Relaxed surfaces of HfNBr (Pmmn)

Miller indices refer to the conventional cell with roughly a = 3.6 Å, b = 4.1 Å, c = 8.6 Å. A slab's termination, or an adsorbate's site, needn't be the most stable one. Unless it was free, the lattice is the bulk crystal's, which may come from another functional.

A (001) slab (4 Br, 4 Hf and 4 N atoms), relaxed in r2SCAN+rVV10:
12
Lattice="3.5622 0 0 0 4.1017 0 0 0 29.6522" pbc="T T F"
Br 2.672 1.025 7.576
Hf 0.891 1.025 9.647
N 0.891 3.076 10.2
N 2.672 1.025 10.815
Hf 2.672 3.076 11.367
Br 0.891 3.076 13.437
Br 2.672 1.025 16.215
Hf 0.891 1.025 18.285
N 0.891 3.076 18.837
N 2.672 1.025 19.453
Hf 2.672 3.076 20.005
Br 0.891 3.076 22.076

A (001) slab (6 Br, 6 Hf and 6 N atoms), relaxed in r2SCAN+rVV10 with the first 6 atoms held:
18
Lattice="3.5622 0 0 0 4.1017 0 0 0 38.433" pbc="T T F"
Br 2.672 1.025 16.281
Hf 0.891 1.025 18.355
N 0.891 3.076 18.914
N 2.672 1.025 19.52
Hf 2.672 3.076 20.078
Br 0.891 3.076 22.152
Br 2.672 1.025 7.64
Hf 0.891 1.025 9.711
N 0.891 3.076 10.264
N 2.672 1.025 10.879
Hf 2.672 3.076 11.431
Br 0.891 3.076 13.502
Br 2.672 1.025 24.931
Hf 0.891 1.025 27.002
N 0.891 3.076 27.554
N 2.672 1.025 28.169
Hf 2.672 3.076 28.722
Br 0.891 3.076 30.793
